Relaxed crystal structures

MgCdGa4S8 (P-4), relaxed in r2SCANh:
{"group": "P-4", "cell": {"a": 5.56, "c": 10.182}, "sites": [["Mg", "1a", 0, 0, 0], ["Cd", "1d", 0.5, 0.5, 0.5], ["Ga", "1b", 0, 0, 0.5], ["Ga", "1c", 0.5, 0.5, 0], ["Ga", "2g", 0, 0.5, 0.248], ["S", "4h", 0.228, 0.2333, 0.3638], ["S", "4h", 0.2599, 0.7317, 0.1305]]}

ZnInGaSe4 (I-4), relaxed in r2SCANh:
{"group": "I-4", "cell": {"a": 5.744, "c": 11.016}, "sites": [["Zn", "2a", 0, 0, 0], ["Ga", "2c", 0, 0.5, 0.25], ["In", "2b", 0, 0, 0.5], ["Se", "8g", 0.2556, 0.2643, 0.6368]]}

BaCdGa4O8 (Imm2), relaxed in r2SCANh:
{"group": "Imm2", "cell": {"a": 8.142, "b": 9.128, "c": 5.123}, "sites": [["Ba", "2a", 0, 0, 0], ["Cd", "2b", 0, 0.5, 0.4221], ["Ga", "8e", 0.2091, 0.3338, 0.9476], ["O", "4c", 0.1859, 0, 0.5531], ["O", "4d", 0, 0.3286, 0.0825], ["O", "8e", 0.2027, 0.3349, 0.5881]]}

BaCdGa4O8 (P-31m), relaxed in r2SCANh:
{"group": "P-31m", "cell": {"a": 5.332, "c": 7.568}, "sites": [["Cd", "1a", 0, 0, 0], ["Ba", "1b", 0, 0, 0.5], ["Ga", "4h", "1/3", "2/3", 0.2589], ["O", "2d", "1/3", "2/3", 0.5], ["O", "6k", 0.3361, 0, 0.1924]]}

BaCdGa4O8 (P-31m), relaxed in HSEsol:
{"group": "P-31m", "cell": {"a": 5.297, "c": 7.536}, "sites": [["Cd", "1a", 0, 0, 0], ["Ba", "1b", 0, 0, 0.5], ["Ga", "4h", "1/3", "2/3", 0.2592], ["O", "2d", "1/3", "2/3", 0.5], ["O", "6k", 0.3343, 0, 0.193]]}

BaCdGa4O8 (Imm2), relaxed in HSEsol:
{"group": "Imm2", "cell": {"a": 8.075, "b": 9.068, "c": 5.096}, "sites": [["Ba", "2a", 0, 0, 0], ["Cd", "2b", 0, 0.5, 0.4222], ["Ga", "8e", 0.2097, 0.3337, 0.9481], ["O", "4c", 0.1843, 0, 0.5546], ["O", "4d", 0, 0.3287, 0.0841], ["O", "8e", 0.2031, 0.336, 0.5883]]}

BaGa2O3S (Imm2), relaxed in r2SCANh:
{"group": "Imm2", "cell": {"a": 8.95, "b": 9.895, "c": 5.497}, "sites": [["Ba", "2a", 0, 0, 0], ["Ba", "2b", 0, 0.5, 0.3286], ["Ga", "8e", 0.195, 0.1879, 0.4886], ["O", "4d", 0, 0.2008, 0.3909], ["O", "8e", 0.218, 0.1722, 0.819], ["S", "4c", 0.304, 0, 0.3309]]}

LuZnGaO4 (P2/m), relaxed in r2SCANh:
{"group": "P2/m", "cell": {"a": 5.884, "b": 3.367, "c": 8.629, "beta": 103.61}, "sites": [["Lu", "1a", 0, 0, 0], ["Lu", "1e", 0.5, 0.5, 0], ["Ga", "2m", 0.2096, 0, 0.6387], ["Zn", "2n", 0.7143, 0.5, 0.6465], ["O", "2m", 0.2886, 0, 0.8673], ["O", "2n", 0.7892, 0.5, 0.8798], ["O", "2m", 0.1202, 0, 0.3922], ["O", "2n", 0.641, 0.5, 0.3815]]}
